Relaxed structures: amorphous Al50Si36Ca14 oxynitride with 6% N

A learned potential made each cell by melting and quenching, and DFT then relaxed it at 0 K.

A cell of the glass, with its volume free (Al20Ca5N4O57Si14), relaxed in r2SCAN+rVV10:
100
Lattice="10.5725 0 0 0 10.5725 0 0 0 10.5725" pbc="T T T"
Si 2.475 10.206 0.097
O 7.188 0.153 0.217
O 9.61 0.902 0.319
Al 7.804 9.122 0.318
O 7.751 2.876 0.444
O 5.787 4.987 0.545
O 3.918 0.067 0.781
O 6.65 7.887 0.814
Al 8.74 4.277 0.892
O 0.667 6.575 0.921
Ca 4.596 8.413 1.071
O 1.533 9.445 1.153
O 4.263 2.749 1.432
O 10.179 3.386 1.41
Si 4.383 1.218 1.833
Al 1.38 7.841 1.788
Al 10.077 1.558 1.891
Al 5.272 4.076 1.939
O 8.735 8.514 1.875
O 8.134 5.469 2.045
O 2.345 4.669 2.134
Al 7.504 7.086 2.133
O 5.93 0.875 2.187
O 3.037 7.292 2.175
Al 0.844 3.91 2.549
O 10.207 10.552 2.817
O 8.532 1.859 2.945
O 1.07 2.109 2.861
Si 3.057 5.841 2.926
O 3.458 0.753 3.094
Si 6.914 1.828 3.059
O 6.444 3.376 3.069
Si 9.713 9.078 3.068
O 4.628 5.353 3.158
O 0.34 7.957 3.298
O 6.518 7.378 3.573
O 10.533 4.879 3.66
Si 2.274 1.546 3.884
Ca 8.371 4.507 4.307
O 2.243 6.211 4.305
O 6.581 1.064 4.484
O 2.96 2.876 4.481
Al 5.56 6.227 4.525
Al 0.356 6.333 4.499
O 8.785 9.238 4.463
Ca 9.528 0.986 4.834
O 9.152 6.709 4.865
Ca 5.828 9.259 5.02
N 1.644 0.503 5.055
O 4.349 7.223 5.266
O 6.48 5.279 5.643
Si 8.746 8.061 5.638
O 0.232 2.99 5.685
O 2.118 8.383 5.764
Si 2.808 6.788 5.9
Si 6.498 1.751 5.994
O 7.995 2.471 6.005
Al 3.549 3.217 6.073
Si 2.45 9.937 6.066
O 4.083 10.083 6.257
N 5.297 2.818 6.386
O 3.311 4.991 6.354
N 0.939 6.078 6.354
Al 1.06 1.581 6.479
O 7.364 8.17 6.461
O 9.982 8.448 6.661
O 6.543 0.337 6.806
Al 0.881 4.139 6.943
O 10.069 0.982 7.089
Al 6.045 4.337 7.081
N 2.232 2.751 7.373
Si 10.56 7.066 7.372
O 1.874 0.014 7.5
Al 8.975 2.322 7.487
O 9.112 6.263 7.608
O 3.223 7.01 7.589
Al 5.118 10.521 7.713
O 9.916 3.811 7.917
O 7.473 4.118 8.103
Al 3.183 5.286 8.143
Al 7.137 8.045 8.251
O 5.494 8.862 8.338
Al 2.686 1.387 8.527
O 4.886 4.811 8.506
Si 8.799 4.925 8.455
O 4.323 1.006 8.747
Al 3.977 8.033 8.739
O 8.211 1.512 8.785
O 0.472 7.48 8.847
Ca 10.276 10.084 8.8
O 1.649 5.032 8.93
O 6.786 6.472 8.963
O 8.357 8.799 9.261
Si 5.566 5.751 9.74
O 3.01 9.048 9.689
Al 0.553 6.037 9.907
O 1.755 0.877 9.955
O 9.356 5.202 9.986
O 4.352 6.823 9.965
Si 8.113 1.419 10.373

A cell of the glass, with its volume free (Al19Ca6N3O58Si14), relaxed in r2SCAN+rVV10:
100
Lattice="10.6443 0 0 0 10.6443 0 0 0 10.6443" pbc="T T T"
Al 9.949 1.88 0.116
O 8.935 3.337 0.115
O 4.032 6.888 0.119
O 6.619 7.44 0.089
O 1.827 9 0.062
Si 5.139 8.071 0.153
O 9.436 8.773 0.25
Al 0.979 7.534 0.512
O 6.997 10.378 0.567
O 3.147 1.819 0.98
O 3.892 4.241 1.08
Al 8.675 10.24 1.073
Al 8.876 4.591 1.494
Al 3.594 5.846 1.498
O 1.983 6.479 1.586
Al 8.957 7.736 1.628
O 4.882 8.836 1.57
O 9.725 1.086 1.771
Si 4.028 2.862 1.844
O 8.191 6.207 1.785
Ca 2.898 10.194 1.823
O 5.595 2.413 1.977
O 10.602 7.306 1.962
O 10.485 4.739 2.195
O 8.387 9.185 2.535
O 7.832 3.818 2.651
Si 0.785 5.958 2.754
O 4.69 6.402 2.757
O 1.024 10.321 2.774
Si 4.745 8.003 3.02
Si 0.019 0.82 3.145
Si 6.746 2.743 3.063
O 3.509 2.863 3.401
O 7.419 1.353 3.492
O 2.067 5.088 3.495
Ca 6.969 5.783 3.735
O 3.474 8.695 3.68
O 6.074 8.101 3.913
O 0.994 2.023 3.963
Al 7.608 8.876 4.076
Al 1.934 3.522 4.302
O 0.37 6.684 4.317
O 6.065 3.517 4.377
N 9.743 0.628 4.577
O 8.52 7.475 4.559
Si 8.134 0.839 4.864
Al 4.514 2.716 4.925
O 4.877 1.003 5.073
Si 9.922 7.342 5.332
O 7.365 10.109 5.271
O 0.804 4.289 5.542
Al 0.542 1.171 5.573
Ca 2.24 6.129 5.579
Ca 3.876 9.689 5.588
O 3.065 3.305 5.755
O 10.531 8.774 5.869
O 8.916 4.065 6.042
O 1.736 10.617 6.043
O 7.552 1.799 6.1
O 7.001 5.536 6.284
Al 7.129 3.623 6.426
Al 5.924 1.178 6.467
Si 10.405 3.696 6.582
O 4.214 5.59 6.575
O 5.385 2.944 6.748
Si 1.167 9.254 6.742
O 9.653 6.656 6.767
O 2.374 8.175 6.762
O 0.099 2.161 6.906
Al 5.672 6.414 6.986
O 5.438 8.211 6.956
Al 3.663 3.988 7.321
Al 8.604 5.388 7.487
O 4.997 0.103 7.569
O 2.27 5.073 8.003
O 7.663 3.903 8.134
O 10.357 4.545 8.056
Si 5.775 9.315 8.121
O 0.668 9.596 8.257
N 7.296 9.774 8.511
Ca 3.241 7.071 8.643
Ca 9.223 8.445 8.638
O 5.586 6.179 8.711
O 3.598 2.874 8.755
Al 4.581 1.388 8.929
O 8.193 6.398 8.935
Si 1.012 4.942 9.049
O 3.072 0.558 9.399
N 6.323 1.726 9.424
O 4.802 8.919 9.428
Al 1.545 10.335 9.606
Si 7.277 0.34 9.724
Al 7.325 3.282 9.734
O 0.836 6.452 9.696
Si 6.817 6.109 9.775
O 8.887 0.707 10.01
Al 2.336 2.289 10.043
O 1.277 3.737 10.075
O 0.84 1.219 10.217
O 6.782 4.726 10.586

A cell of the glass, with its volume free (Al20Ca5N4O57Si14), relaxed in r2SCAN+rVV10:
100
Lattice="10.8775 0 0 0 10.8775 0 0 0 10.8775" pbc="T T T"
Si 7.516 4.603 0.194
Al 5.423 2.538 0.291
O 7.15 3.046 0.398
Si 1.811 5.179 0.42
O 2.795 8.54 0.448
O 8.889 5.063 0.821
Al 7.635 8.246 0.864
O 8.498 9.861 0.886
Ca 1.891 10.726 0.935
O 9.421 7.682 1.039
O 6.251 5.342 1.133
Si 10.035 9.277 1.098
O 3.306 5.587 1.161
Al 4.412 8.932 1.229
O 4.136 2.6 1.453
O 0.666 5.288 1.53
Al 9.978 6.119 1.726
O 3.976 10.561 1.686
N 6.292 8.635 2.026
O 6.688 0.984 2.238
N 10.855 9.765 2.457
O 3.815 7.959 2.773
Al 6.911 10.229 2.836
Si 3.471 2.805 2.883
Si 6.536 5.233 2.884
Al 3.583 6.075 2.971
O 1.922 2.264 3.111
O 6.416 3.702 3.219
O 7.909 5.908 3.341
Al 4.058 0.016 3.361
O 3.412 4.312 3.362
O 5.335 6.172 3.412
O 10.441 6.525 3.374
Al 6.238 2.034 3.581
Al 5.429 8.065 3.634
O 8.385 10.181 3.737
O 4.408 1.747 3.781
Ca 0.957 4.579 3.78
Si 9.98 10.282 3.849
Ca 1.509 8.442 4.033
O 5.434 10.011 3.997
O 2.482 10.569 3.996
Al 1.476 1.062 4.334
O 2.417 6.382 4.277
O 10.645 0.819 4.35
Al 9.226 6.091 4.548
O 6.716 1.513 5.129
O 9.926 4.563 5.118
O 10.388 9.252 5.1
O 5.775 7.923 5.386
O 2.122 4.182 5.85
O 9.011 7.205 5.839
Al 2.69 5.863 5.946
O 2.08 1.497 6.018
Ca 5.749 10.214 6.228
Si 9.567 8.591 6.39
O 2.076 9.304 6.388
Al 7.316 2.113 6.61
O 9.103 2.214 6.701
Al 9.826 3.867 6.681
O 4.212 6.208 6.652
Si 5.561 7.051 6.744
O 1.436 6.737 6.755
O 8.291 9.579 6.804
Si 1.983 2.959 6.866
Al 2.399 0.002 7.138
O 6.802 6.146 7.208
O 6.74 3.557 7.336
O 0.401 2.991 7.397
Si 1.368 8.193 7.393
O 6.926 0.73 7.606
Al 10.363 1.438 7.718
N 10.628 8.631 7.734
O 4.012 10.873 7.79
O 9.012 4.792 7.875
O 5.563 8.27 7.889
Si 7.407 4.863 7.98
O 0.909 0.343 8.084
O 2.971 2.936 8.078
Si 8.033 10.559 8.1
N 9.356 0.388 8.846
O 2.259 8.412 8.764
Al 10.717 9.997 8.959
O 7.252 9.723 9.244
Si 6.063 8.593 9.405
Al 4.368 0.207 9.521
O 7.056 5.029 9.587
Al 3.041 2.833 9.805
O 4.22 6.811 9.9
Si 2.751 7.553 10.048
O 2.968 1.093 10.161
O 5.669 1.163 10.168
O 4.57 3.805 10.187
O 1.629 6.372 10.213
O 4.908 9.442 10.22
O 6.836 7.558 10.356
O 1.829 3.732 10.645
O 0.081 9.637 10.664
Ca 7.765 0.872 10.841
Al 4.716 5.432 10.847

A cell of the glass, with its volume free (Al20Ca6N4O58Si14), relaxed in r2SCAN+rVV10:
102
Lattice="10.7163 0 0 0 10.7163 0 0 0 10.7163" pbc="T T T"
O 9.889 6.717 0.01
Al 4.652 10.223 0.107
Si 0.336 3.076 0.201
O 7.006 2.416 0.377
O 9.519 3.636 0.414
O 3.449 7.193 0.414
Si 9.889 0.488 0.606
Al 5.75 7.251 0.816
O 7.475 7.486 0.766
Al 6.933 0.747 0.947
O 0.403 1.575 0.883
O 1.103 4.338 0.948
O 10.043 9.568 0.855
O 2.886 10.085 0.926
Al 2.261 8.381 0.968
Al 3.762 2.058 1.055
O 5.092 0.88 1.187
O 4.504 3.596 1.213
Al 0.056 5.763 1.216
O 5.163 8.891 1.341
O 8.712 0.942 1.675
Ca 3.172 5.191 1.796
O 1.157 7.092 1.866
O 5.45 6.193 2.191
O 2.65 1.646 2.336
Ca 8.86 8.105 2.386
O 7.115 10.113 2.41
O 9.77 5.727 2.612
Al 2.333 10.568 2.63
Si 5.715 9.404 2.801
O 2.679 8.682 2.851
O 0.631 10.351 3.035
Ca 5.669 3.181 3.11
O 7.761 3.899 3.234
Al 8.43 0.527 3.389
Si 1.739 7.476 3.457
Si 8.713 5.145 3.665
Si 6.089 6.522 3.655
O 4.89 10.439 3.694
O 3.511 3.728 3.847
O 2.593 6.165 3.834
O 7.723 6.464 3.789
O 5.923 8.156 3.823
Al 2.484 2.323 3.966
O 7.128 1.505 4.051
O 9.091 9.716 4.105
O 2.681 0.49 4.435
Si 0.031 9.67 4.379
O 9.517 1.668 4.452
O 5.406 5.478 4.638
N 0.639 8.061 4.59
Al 8.199 2.868 4.704
O 1.147 2.541 4.997
O 9.29 4.483 5.012
Al 3.679 5.201 4.967
Si 4.093 0.107 5.078
O 4.815 1.44 5.637
Si 0.026 1.549 5.559
O 0.292 10.647 5.661
Ca 6.839 10.132 5.888
O 4.262 9.558 6.072
O 7.591 3.015 6.327
O 3.475 6.551 6.268
O 3.515 4.095 6.409
Al 0.617 7.401 6.385
O 9.64 7.424 6.677
Al 3.503 8.167 6.83
Al 4.284 2.594 6.876
O 10.256 2.003 7.032
O 1.015 5.763 6.968
O 7.148 8.387 6.987
Ca 9.641 4.697 7.231
O 1.76 8.595 7.182
Al 2.662 5.316 7.429
O 2.988 1.716 7.564
O 7.39 0.708 7.734
Si 7.19 2.342 7.716
Si 8.428 7.748 7.709
O 5.625 2.74 8.026
O 8.216 6.259 8.439
O 3.669 8.066 8.626
Al 10.603 1.428 8.651
O 1.333 0.277 8.848
O 8.13 3.155 8.819
Al 2.157 9.28 8.806
Si 2.788 1.09 8.992
N 8.905 8.78 8.983
N 3.288 5.286 9.096
Al 7.971 10.375 9.127
O 0.553 2.93 9.331
O 3.686 10.423 9.252
Si 3.887 6.726 9.579
N 9.322 0.763 9.771
Ca 5.227 4.14 9.853
O 5.496 6.616 9.922
O 1.283 8.472 10.108
O 3.1 2.084 10.189
Al 8.109 6.455 10.195
Al 10.208 8.449 10.189
O 6.541 10.387 10.262
Si 8.059 3.436 10.459
O 7.399 4.893 10.617

A cell of the glass, with its volume free (Al19Ca5N3O57Si14), relaxed in r2SCAN+rVV10:
98
Lattice="10.7273 0 0 0 10.7273 0 0 0 10.7273" pbc="T T T"
Si 6.355 7.342 0.144
O 1.795 10.695 0.112
Al 2.713 1.457 0.153
O 3.722 4.644 0.273
O 6.228 5.681 0.273
Ca 10.038 8.259 0.265
O 5.806 3.212 0.575
O 8.581 2.111 0.747
O 10.098 5.921 0.708
Si 5.05 1.732 0.845
O 8.382 10.041 1.131
O 3.591 1.978 1.642
Ca 7.73 4.23 1.619
O 6.121 0.926 1.688
Al 7.855 0.888 1.728
O 3.344 6.847 1.657
N 6.493 7.917 1.693
Si 3.24 5.277 1.84
O 0.858 7.849 1.974
O 1.722 4.713 2.07
Si 7.781 8.919 2.129
Al 0.048 5.327 2.235
O 9.075 7.982 2.364
O 9.716 3.979 2.588
O 0.544 1.428 2.699
Al 2.579 8.027 2.7
O 2.361 9.809 2.838
O 4.148 4.683 3.036
Al 9.917 2.371 3.236
Si 10.499 7.888 3.204
O 8.464 1.394 3.303
Al 5.842 8.179 3.45
Al 0.937 10.641 3.443
Ca 2.534 2.706 3.472
O 7.123 9.514 3.486
O 6.93 4.394 3.719
O 10.297 6.327 3.696
O 4.162 8.474 3.667
O 10.585 9.322 3.981
O 1.869 7.382 4.273
Al 3.378 9.938 4.326
Al 5.336 4.349 4.356
O 4.732 0.171 4.824
O 1.989 0.571 4.758
O 4.575 2.789 4.801
O 6.396 7.335 4.838
O 10.349 2.966 4.855
Ca 8.682 4.946 4.923
Ca 7.449 0.337 5.012
O 2.068 4.016 5.356
Si 4.645 1.489 5.761
Si 1.828 7.72 5.821
Si 0.606 3.599 5.931
O 2.531 9.2 5.979
N 5.02 5.215 6.139
Al 5.673 7.053 6.349
Al 3.223 4.893 6.441
Al 1.914 0.129 6.481
O 10.547 4.879 6.542
O 6.003 1.399 6.598
O 8.654 1.422 6.637
O 3.332 1.417 6.738
O 2.211 6.363 6.692
O 0.362 7.771 6.67
O 0.098 10.544 6.753
O 7.292 3.83 6.879
O 0.816 2.416 7.098
Al 7.297 2.165 7.435
Si 6.205 4.879 7.436
O 4.577 7.946 7.353
Al 10.147 1.303 7.47
Al 10.266 9.089 7.547
Al 0.476 6.137 7.569
N 6.957 6.403 7.58
O 8.596 8.651 7.693
O 2.994 3.89 7.84
Al 2.405 2.226 8.115
O 1.973 0.393 8.315
Si 8.13 7.262 8.402
O 9.622 6.484 8.61
O 5.52 4.312 8.847
Si 4.014 7.685 8.852
O 7.37 1.981 9.134
O 0.959 5.284 9.103
O 3.466 6.193 9.053
O 0.32 9.183 9.144
O 9.951 1.471 9.18
O 2.857 8.782 9.185
Al 2.603 4.657 9.416
Si 1.766 9.932 9.437
O 2.161 2.783 9.825
O 9.009 3.929 9.776
Si 8.757 2.319 9.879
Al 10.088 5.23 9.866
O 5.199 7.936 9.948
O 7.786 7.546 10.017
O 4.369 1.185 10.212
Si 5.305 4.483 10.433

A cell of the glass, with its volume free (Al20Ca6N4O58Si14), relaxed in r2SCAN+rVV10:
102
Lattice="10.8219 0 0 0 10.8219 0 0 0 10.8219" pbc="T T T"
Al 4.531 4.631 0.033
O 8.912 10.219 0.016
Si 9.885 8.917 0.051
O 4.125 10.715 0.161
Al 3.458 1.571 0.255
Al 2.664 6.722 0.295
O 7.12 1.369 0.367
Si 10.439 3.751 0.424
Al 5.73 7.132 0.351
Ca 6.416 9.996 0.388
Si 2.553 10.106 0.362
O 9.999 2.126 0.464
O 2.889 4.804 0.529
O 9.089 7.545 0.489
O 4.625 2.847 0.618
O 2.609 8.523 0.837
O 5.927 5.354 0.951
O 9.604 4.893 1.135
O 0.203 9.174 1.145
N 2.117 0.751 1.316
Al 6.09 2.263 1.375
O 0.847 3.389 1.534
O 1.449 6.424 1.624
O 5.741 8.291 1.592
Al 0.497 1.529 1.666
Al 9.244 6.454 1.85
Al 1.914 4.748 1.96
Al 1.174 8.122 2.158
Si 6.625 5.006 2.441
N 6.986 3.383 2.503
O 7.727 6.143 2.642
O 10.215 0.91 2.812
O 5.408 1.416 2.832
O 10.413 7.191 3.035
O 3.544 6.902 3.205
O 2.774 4.34 3.412
O 1.892 9.228 3.388
Ca 3.288 0.538 3.555
O 5.439 5.202 3.628
Ca 5.36 8.13 3.733
Si 6.524 2.311 3.756
Si 3.782 5.544 3.968
Si 9.45 1.447 4.117
N 7.748 1.196 4.187
O 9.793 3.037 4.214
Si 10.521 6.856 4.659
O 7.099 9.331 4.754
O 1.802 1.505 4.89
O 10.656 5.246 4.939
Si 1.892 8.812 4.946
O 5.836 3.1 5.032
O 1.173 7.383 5.119
Si 7.051 0.033 5.271
O 8.016 4.675 5.26
O 6.386 6.88 5.267
O 10.097 0.777 5.436
Si 9.491 4.141 5.368
Al 6.339 5.127 5.398
O 9.317 7.533 5.389
O 5.464 0.524 5.459
O 3.458 8.917 5.483
Ca 1.96 3.748 5.63
O 3.629 5.432 5.554
Al 7.681 7.932 5.742
Si 0.816 0.683 5.901
O 1.125 9.896 5.861
Al 5.18 2.044 6.321
O 7.807 0.125 6.663
O 3.673 2.697 6.839
O 9.914 3.583 6.833
O 5.891 4.988 7.066
Si 3.564 9.143 7.156
O 0.989 1.187 7.433
O 7.723 8.058 7.468
Ca 4.124 6.229 7.623
O 4.927 8.425 7.624
O 3.46 10.675 7.559
O 6.276 2.222 7.735
O 2.373 8.164 7.729
O 0.053 6.289 7.905
Al 7.361 0.85 8.128
O 2.181 4.566 8.086
Al 6.378 3.918 8.289
Al 3.361 3.284 8.421
Al 6.471 8.752 8.417
Al 2.19 0.565 8.516
Al 9.369 3.34 8.476
Al 0.886 7.786 8.562
O 8.748 1.684 8.925
O 7.952 4.334 8.892
Si 0.889 5.241 8.851
Ca 8.648 6.694 8.984
O 6.6 10.39 8.999
O 4.778 4.106 9.173
O 10.37 8.556 9.348
O 2.838 1.977 9.458
N 10.74 4.07 9.605
O 1.547 6.523 9.739
O 1.795 10.211 9.748
O 6.667 7.744 9.854
O 4.27 6.541 10.36
Al 8.725 1.104 10.61
